Fr2Na3Br2Cl3 (Cm)

This crystal was modelled from Fr2Na3Br5 (C2/m; itself a constructed crystal) by replacing 60% of the Br by Cl in an ordered pattern.

Method
Our DFT code relaxed the cell in r2SCAN, with our DFT code's soft PAW datasets, plane waves to 500 eV, Gaussian smearing of 0.02 eV. That geometry also served for the hybrid HSE06 (our DFT code). A copy was also relaxed with PBEsol (our DFT code) and the machine-learned potential PET-MAD-S 1.6.

Computing times, on virtual CPUs of a shared Intel Xeon server
Method | k-points | One run
r2SCAN (our DFT code) | 6×6×6 | 4 min on 2 CPUs
PBEsol (our DFT code) | 6×6×6 | 5.1 min on 1 CPU
r2SCAN+D3(BJ)-ATM (our DFT code) | 6×6×6 | 3.6 min on 1 CPU
OFR2 (VASP) | 6×6×6 | not given
HSE06 (our DFT code) | 3×3×3 | 88 s on 2 CPUs
DD-r2SCANH (VASP) | 3×3×3 | not given
PET-MAD-S 1.6 | n/a | under 1 s on 1 CPU
One run is the wall time to compute the 10-atom cell from scratch, at fixed geometry with those k-points, plus any analysis of its bands, orbitals and charges, which differs between methods. One run of DD-r2SCANH (VASP) leaves out the run for its permittivity.

The formation energy's elemental references include the Br2 molecule.

Structure
The crystal is monoclinic (Cm). Its primitive cell in POSCAR format:
Fr2Na3Br2Cl3
1.0
0 -4.6065 0
-7.8446 2.3032 -0.0044
-1.5334 2.3032 -9.1784
Na Cl Br Fr
3 3 2 2
Direct
0.0067 0.0105 0.0029
0.617 0.8541 0.38
0.3894 0.159 0.6198
0.499 0.5007 0.4974
0.1855 0.049 0.322
0.572 0.2365 0.9074
0.8153 0.9501 0.6805
0.4269 0.7639 0.0899
0.8206 0.406 0.2352
0.1676 0.5702 0.7649

Properties
Property | r2SCAN | HSE06 | PBEsol | PET-MAD-S 1.6
Band gap (eV) | 4.71 | 5.27 | 4.03 | n/a
Formation energy (eV/atom) | −2.024 | n/a | −1.795 | −2.014
Volume per atom (Å³) | 33.16 | n/a | 32.16 | 33.26
Mean static permittivity | 6.5 | n/a | 6.7 | n/a
Bulk modulus (GPa) | n/a | n/a | 18 | 17
Harmonic-mean electron mass (m_e) | 0.365 | n/a | 0.342 | n/a

In r2SCAN the gap is nearly direct; the valence edge is mainly Br p and Cl p. The hybrid DD-r2SCANH in the program VASP disagrees on the band gap, giving 7.24 eV.

Stability
At 0 K, r2SCAN finds no imaginary vibration at the zone centre.